Relaxed structures from a DFT study of the etch step *MoBr + *Br → MoBr2(g) (the Mo is an adatom, and takes Br from the terrace) on Mo(110) with 0.9 Br per nm² on its terrace

They can include metastable forms and reference structures, such as a clean host or a free molecule. Learned potentials proposed many of the starting structures, and made any amorphous part.

A slab (2 Br and 65 Mo atoms), relaxed in r2SCAN+rVV10 with the first 32 atoms held:
67
Lattice="10.8912 0 0 -3.6304 10.2683 0 0 0 22.5" pbc="T T F"
Mo 0.908 1.284 6
Mo 3.63 1.284 6
Mo 6.353 1.284 6
Mo 9.076 1.284 6
Mo 0 3.851 6
Mo 2.723 3.851 6
Mo 5.446 3.851 6
Mo 8.168 3.851 6
Mo -0.908 6.418 6
Mo 1.815 6.418 6
Mo 4.538 6.418 6
Mo 7.261 6.418 6
Mo -1.815 8.985 6
Mo 0.908 8.985 6
Mo 3.63 8.985 6
Mo 6.353 8.985 6
Mo 0 0 8.223
Mo 2.723 0 8.223
Mo 5.446 0 8.223
Mo 8.168 0 8.223
Mo -0.908 2.567 8.223
Mo 1.815 2.567 8.223
Mo 4.538 2.567 8.223
Mo 7.261 2.567 8.223
Mo -1.815 5.134 8.223
Mo 0.908 5.134 8.223
Mo 3.63 5.134 8.223
Mo 6.353 5.134 8.223
Mo -2.723 7.701 8.223
Mo 0 7.701 8.223
Mo 2.723 7.701 8.223
Mo 5.446 7.701 8.223
Mo 0.898 1.253 10.421
Mo 9.068 1.284 10.449
Mo -0.009 3.837 10.439
Mo 2.724 3.844 10.417
Mo -0.904 6.396 10.444
Mo 4.562 6.445 10.422
Mo 7.269 6.43 10.449
Mo 3.621 1.271 10.463
Mo 6.355 1.303 10.455
Mo 5.453 3.858 10.472
Mo 8.161 3.856 10.469
Mo 1.813 6.428 10.457
Mo -1.799 8.973 10.475
Mo 0.904 8.988 10.469
Mo 3.622 8.996 10.455
Mo 6.355 8.987 10.452
Mo 0.014 0.001 12.559
Mo 2.671 0.019 12.642
Mo 7.334 2.518 12.627
Mo 1.813 2.575 12.601
Mo 9.955 2.585 12.595
Mo -1.788 5.136 12.58
Mo 6.347 5.138 12.644
Mo 3.602 5.169 12.584
Mo 0.009 7.677 12.632
Mo 2.757 7.678 12.609
Mo 5.44 7.684 12.564
Mo 8.157 7.692 12.58
Mo 1.835 10.257 12.605
Mo 4.52 10.262 12.588
Mo 4.517 2.62 12.704
Mo 0.891 5.132 12.676
Mo 2.659 3.892 14.386
Br 0.429 9.334 14.719
Br 6.148 3.435 14.777

A slab (2 Br and 65 Mo atoms), relaxed in r2SCAN+rVV10 with the first 32 atoms held:
67
Lattice="10.8912 0 0 -3.6304 10.2683 0 0 0 22.5" pbc="T T F"
Mo 0.908 1.284 6
Mo 3.63 1.284 6
Mo 6.353 1.284 6
Mo 9.076 1.284 6
Mo 0 3.851 6
Mo 2.723 3.851 6
Mo 5.446 3.851 6
Mo 8.168 3.851 6
Mo -0.908 6.418 6
Mo 1.815 6.418 6
Mo 4.538 6.418 6
Mo 7.261 6.418 6
Mo -1.815 8.985 6
Mo 0.908 8.985 6
Mo 3.63 8.985 6
Mo 6.353 8.985 6
Mo 0 0 8.223
Mo 2.723 0 8.223
Mo 5.446 0 8.223
Mo 8.168 0 8.223
Mo -0.908 2.567 8.223
Mo 1.815 2.567 8.223
Mo 4.538 2.567 8.223
Mo 7.261 2.567 8.223
Mo -1.815 5.134 8.223
Mo 0.908 5.134 8.223
Mo 3.63 5.134 8.223
Mo 6.353 5.134 8.223
Mo -2.723 7.701 8.223
Mo 0 7.701 8.223
Mo 2.723 7.701 8.223
Mo 5.446 7.701 8.223
Mo 0.893 1.261 10.419
Mo 3.615 1.275 10.449
Mo 2.722 3.846 10.432
Mo 8.147 3.843 10.448
Mo 4.56 6.438 10.419
Mo 0.915 9.005 10.436
Mo 6.344 1.294 10.473
Mo 9.07 1.284 10.45
Mo -0.01 3.849 10.455
Mo 5.451 3.858 10.471
Mo -0.901 6.411 10.461
Mo 1.807 6.428 10.463
Mo 7.272 6.424 10.451
Mo -1.804 8.976 10.469
Mo 3.629 8.99 10.453
Mo 6.358 8.982 10.46
Mo 0.012 0.014 12.561
Mo 8.157 0.002 12.588
Mo 7.328 2.512 12.626
Mo 1.809 2.57 12.613
Mo 9.961 2.575 12.583
Mo -1.796 5.147 12.59
Mo 6.337 5.143 12.632
Mo 3.597 5.166 12.598
Mo -0.008 7.709 12.619
Mo 2.709 7.72 12.587
Mo 5.437 7.667 12.567
Mo 8.117 7.734 12.595
Mo -0.882 10.258 12.599
Mo 1.82 10.262 12.586
Mo 4.517 2.572 12.739
Mo 0.945 5.1 12.725
Mo 2.834 3.763 14.403
Br -0.491 6.126 14.743
Br 6.129 3.45 14.791

A slab (2 Br and 65 Mo atoms), relaxed in r2SCAN+rVV10 with the first 32 atoms held:
67
Lattice="10.8912 0 0 -3.6304 10.2683 0 0 0 22.5" pbc="T T F"
Mo 0.908 1.284 6
Mo 3.63 1.284 6
Mo 6.353 1.284 6
Mo 9.076 1.284 6
Mo 0 3.851 6
Mo 2.723 3.851 6
Mo 5.446 3.851 6
Mo 8.168 3.851 6
Mo -0.908 6.418 6
Mo 1.815 6.418 6
Mo 4.538 6.418 6
Mo 7.261 6.418 6
Mo -1.815 8.985 6
Mo 0.908 8.985 6
Mo 3.63 8.985 6
Mo 6.353 8.985 6
Mo 0 0 8.223
Mo 2.723 0 8.223
Mo 5.446 0 8.223
Mo 8.168 0 8.223
Mo -0.908 2.567 8.223
Mo 1.815 2.567 8.223
Mo 4.538 2.567 8.223
Mo 7.261 2.567 8.223
Mo -1.815 5.134 8.223
Mo 0.908 5.134 8.223
Mo 3.63 5.134 8.223
Mo 6.353 5.134 8.223
Mo -2.723 7.701 8.223
Mo 0 7.701 8.223
Mo 2.723 7.701 8.223
Mo 5.446 7.701 8.223
Mo 0.89 1.268 10.436
Mo 6.362 1.299 10.441
Mo 9.061 1.284 10.448
Mo 2.717 3.834 10.435
Mo 5.449 3.867 10.448
Mo -0.901 6.391 10.442
Mo 1.814 6.429 10.447
Mo 4.556 6.451 10.416
Mo 3.615 1.263 10.455
Mo 0.005 3.839 10.47
Mo 8.169 3.849 10.465
Mo 7.273 6.417 10.459
Mo -1.801 8.97 10.467
Mo 0.909 8.986 10.465
Mo 3.622 8.996 10.461
Mo 6.359 8.991 10.454
Mo 2.654 0.009 12.626
Mo 8.155 0.007 12.588
Mo 7.273 2.562 12.605
Mo 9.969 2.58 12.62
Mo 6.352 5.096 12.628
Mo 3.649 5.182 12.573
Mo 9.041 5.166 12.58
Mo 0.038 7.631 12.619
Mo 2.772 7.694 12.614
Mo 5.437 7.706 12.565
Mo 8.145 7.688 12.582
Mo -3.611 10.246 12.563
Mo 1.849 10.254 12.632
Mo 1.858 2.52 12.656
Mo 4.558 2.556 12.652
Mo 0.915 5.163 12.67
Mo 3.184 3.721 14.42
Br 0.416 9.294 14.695
Br 0.504 3.453 14.863

A slab (2 Br and 65 Mo atoms), relaxed in r2SCAN+rVV10 with the first 32 atoms held:
67
Lattice="10.8912 0 0 -3.6304 10.2683 0 0 0 22.5" pbc="T T F"
Mo 0.908 1.284 6
Mo 3.63 1.284 6
Mo 6.353 1.284 6
Mo 9.076 1.284 6
Mo 0 3.851 6
Mo 2.723 3.851 6
Mo 5.446 3.851 6
Mo 8.168 3.851 6
Mo -0.908 6.418 6
Mo 1.815 6.418 6
Mo 4.538 6.418 6
Mo 7.261 6.418 6
Mo -1.815 8.985 6
Mo 0.908 8.985 6
Mo 3.63 8.985 6
Mo 6.353 8.985 6
Mo 0 0 8.223
Mo 2.723 0 8.223
Mo 5.446 0 8.223
Mo 8.168 0 8.223
Mo -0.908 2.567 8.223
Mo 1.815 2.567 8.223
Mo 4.538 2.567 8.223
Mo 7.261 2.567 8.223
Mo -1.815 5.134 8.223
Mo 0.908 5.134 8.223
Mo 3.63 5.134 8.223
Mo 6.353 5.134 8.223
Mo -2.723 7.701 8.223
Mo 0 7.701 8.223
Mo 2.723 7.701 8.223
Mo 5.446 7.701 8.223
Mo 0.894 1.258 10.445
Mo -0.002 3.846 10.429
Mo 2.711 3.841 10.438
Mo 5.455 3.857 10.44
Mo 7.271 6.417 10.449
Mo 4.561 6.453 10.422
Mo -1.814 8.973 10.439
Mo 3.608 8.986 10.436
Mo 3.62 1.282 10.464
Mo 6.343 1.284 10.46
Mo 9.068 1.283 10.467
Mo 8.17 3.849 10.454
Mo -0.9 6.417 10.457
Mo 1.829 6.425 10.454
Mo 0.901 8.984 10.46
Mo 6.347 8.996 10.475
Mo 2.739 0.004 12.632
Mo 8.132 0.006 12.624
Mo 1.765 2.596 12.629
Mo 7.157 2.607 12.599
Mo 9.94 2.598 12.612
Mo 6.396 5.125 12.611
Mo 9.059 5.127 12.606
Mo 3.672 5.184 12.575
Mo -0.015 7.715 12.597
Mo 2.699 7.686 12.626
Mo 5.441 7.685 12.551
Mo 8.168 7.69 12.587
Mo -3.571 10.22 12.591
Mo 1.877 10.248 12.58
Mo 4.534 2.59 12.687
Mo 0.877 5.126 12.671
Mo 2.472 4.222 14.405
Br 9.617 0.885 14.692
Br 3.068 1.609 14.879

A molecule (2 Br and 1 Mo atoms, net moment 4 μB), relaxed in r2SCAN+rVV10:
3
pbc="F F F"
Mo -0.193 0.566 -0.365
Br 2.168 0.326 0.028
Br -1.975 -0.892 0.337

A slab (2 Br and 65 Mo atoms), relaxed in r2SCAN+rVV10 with the first 32 atoms held:
67
Lattice="10.8912 0 0 -3.6304 10.2683 0 0 0 22.5" pbc="T T F"
Mo 0.908 1.284 6
Mo 3.63 1.284 6
Mo 6.353 1.284 6
Mo 9.076 1.284 6
Mo 0 3.851 6
Mo 2.723 3.851 6
Mo 5.446 3.851 6
Mo 8.168 3.851 6
Mo -0.908 6.418 6
Mo 1.815 6.418 6
Mo 4.538 6.418 6
Mo 7.261 6.418 6
Mo -1.815 8.985 6
Mo 0.908 8.985 6
Mo 3.63 8.985 6
Mo 6.353 8.985 6
Mo 0 0 8.223
Mo 2.723 0 8.223
Mo 5.446 0 8.223
Mo 8.168 0 8.223
Mo -0.908 2.567 8.223
Mo 1.815 2.567 8.223
Mo 4.538 2.567 8.223
Mo 7.261 2.567 8.223
Mo -1.815 5.134 8.223
Mo 0.908 5.134 8.223
Mo 3.63 5.134 8.223
Mo 6.353 5.134 8.223
Mo -2.723 7.701 8.223
Mo 0 7.701 8.223
Mo 2.723 7.701 8.223
Mo 5.446 7.701 8.223
Mo 0.889 1.276 10.445
Mo 3.611 1.267 10.439
Mo 1.818 6.426 10.447
Mo 4.562 6.448 10.414
Mo 7.267 6.426 10.446
Mo 6.358 1.289 10.455
Mo 9.062 1.29 10.453
Mo 0.004 3.843 10.467
Mo 2.717 3.832 10.451
Mo 5.443 3.866 10.459
Mo 8.157 3.851 10.47
Mo -0.904 6.408 10.454
Mo -1.81 8.979 10.459
Mo 0.912 8.981 10.45
Mo 3.63 8.991 10.45
Mo 6.359 8.994 10.463
Mo 8.162 0.006 12.591
Mo 7.304 2.528 12.638
Mo -0.914 2.6 12.616
Mo 6.329 5.145 12.644
Mo 3.604 5.205 12.585
Mo 9.047 5.165 12.57
Mo 0.007 7.668 12.59
Mo 2.71 7.735 12.613
Mo 5.431 7.69 12.562
Mo 8.164 7.697 12.589
Mo 1.827 10.229 12.581
Mo -3.623 10.261 12.561
Mo -0.904 10.253 12.584
Mo 1.881 2.526 12.668
Mo 4.538 2.511 12.663
Mo 0.872 5.168 12.66
Mo 3.261 3.752 14.469
Br 5.934 3.517 14.873
Br 0.675 3.552 14.903

A slab (2 Br and 65 Mo atoms), relaxed in r2SCAN+rVV10 with the first 32 atoms held:
67
Lattice="10.8912 0 0 -3.6304 10.2683 0 0 0 22.5" pbc="T T F"
Mo 0.908 1.284 6
Mo 3.63 1.284 6
Mo 6.353 1.284 6
Mo 9.076 1.284 6
Mo 0 3.851 6
Mo 2.723 3.851 6
Mo 5.446 3.851 6
Mo 8.168 3.851 6
Mo -0.908 6.418 6
Mo 1.815 6.418 6
Mo 4.538 6.418 6
Mo 7.261 6.418 6
Mo -1.815 8.985 6
Mo 0.908 8.985 6
Mo 3.63 8.985 6
Mo 6.353 8.985 6
Mo 0 0 8.223
Mo 2.723 0 8.223
Mo 5.446 0 8.223
Mo 8.168 0 8.223
Mo -0.908 2.567 8.223
Mo 1.815 2.567 8.223
Mo 4.538 2.567 8.223
Mo 7.261 2.567 8.223
Mo -1.815 5.134 8.223
Mo 0.908 5.134 8.223
Mo 3.63 5.134 8.223
Mo 6.353 5.134 8.223
Mo -2.723 7.701 8.223
Mo 0 7.701 8.223
Mo 2.723 7.701 8.223
Mo 5.446 7.701 8.223
Mo 3.617 1.264 10.419
Mo 5.445 3.85 10.448
Mo 7.275 6.437 10.419
Mo 0.906 1.288 10.461
Mo 6.343 1.285 10.46
Mo 9.071 1.287 10.455
Mo 2.727 3.841 10.459
Mo 0 3.85 10.456
Mo 8.164 3.86 10.459
Mo -0.906 6.412 10.461
Mo 1.819 6.415 10.455
Mo 4.548 6.416 10.46
Mo -1.815 8.985 10.461
Mo 0.913 8.985 10.461
Mo 3.63 8.985 10.457
Mo 6.348 8.984 10.461
Mo 2.727 0.006 12.571
Mo -0.904 2.562 12.586
Mo 1.805 2.562 12.59
Mo 4.542 2.572 12.634
Mo -1.805 5.139 12.589
Mo 0.904 5.139 12.586
Mo 6.35 5.129 12.634
Mo -0.002 7.703 12.59
Mo 2.717 7.703 12.585
Mo 5.447 7.712 12.589
Mo 8.165 7.696 12.571
Mo -3.628 10.267 12.589
Mo 1.814 10.257 12.59
Mo 4.543 10.267 12.585
Mo 7.318 2.527 12.685
Mo 3.573 5.174 12.684
Mo 5.446 3.851 14.522
Br 7.399 2.467 15.352
Br 3.491 5.233 15.352

A slab (2 Br and 65 Mo atoms), relaxed in r2SCAN+rVV10 with the first 32 atoms held:
67
Lattice="10.8912 0 0 -3.6304 10.2683 0 0 0 22.5" pbc="T T F"
Mo 0.908 1.284 6
Mo 3.63 1.284 6
Mo 6.353 1.284 6
Mo 9.076 1.284 6
Mo 0 3.851 6
Mo 2.723 3.851 6
Mo 5.446 3.851 6
Mo 8.168 3.851 6
Mo -0.908 6.418 6
Mo 1.815 6.418 6
Mo 4.538 6.418 6
Mo 7.261 6.418 6
Mo -1.815 8.985 6
Mo 0.908 8.985 6
Mo 3.63 8.985 6
Mo 6.353 8.985 6
Mo 0 0 8.223
Mo 2.723 0 8.223
Mo 5.446 0 8.223
Mo 8.168 0 8.223
Mo -0.908 2.567 8.223
Mo 1.815 2.567 8.223
Mo 4.538 2.567 8.223
Mo 7.261 2.567 8.223
Mo -1.815 5.134 8.223
Mo 0.908 5.134 8.223
Mo 3.63 5.134 8.223
Mo 6.353 5.134 8.223
Mo -2.723 7.701 8.223
Mo 0 7.701 8.223
Mo 2.723 7.701 8.223
Mo 5.446 7.701 8.223
Mo 6.352 1.301 10.435
Mo -0.02 3.819 10.418
Mo 2.705 3.846 10.448
Mo -0.921 6.405 10.433
Mo 1.825 6.422 10.438
Mo 3.642 9.012 10.434
Mo 6.364 8.994 10.444
Mo 0.918 1.275 10.458
Mo 3.634 1.285 10.464
Mo 9.076 1.276 10.46
Mo 5.436 3.86 10.472
Mo 8.161 3.851 10.45
Mo 4.542 6.438 10.466
Mo 7.255 6.419 10.466
Mo -1.805 8.98 10.464
Mo 0.914 8.986 10.466
Mo 0.005 0 12.592
Mo 2.664 0.04 12.592
Mo 5.43 0.005 12.618
Mo 4.554 2.546 12.584
Mo -0.901 2.576 12.557
Mo 1.833 2.581 12.628
Mo 7.249 2.569 12.585
Mo 0.87 5.101 12.578
Mo 6.434 5.086 12.641
Mo 9.036 5.147 12.606
Mo -2.671 7.702 12.579
Mo 2.733 7.711 12.627
Mo 5.438 7.721 12.621
Mo 4.547 10.248 12.558
Mo 3.627 5.146 12.72
Mo -0.016 7.673 12.681
Mo 2.01 6.118 14.408
Br 5.195 6.038 14.794
Br 1.351 8.724 14.867
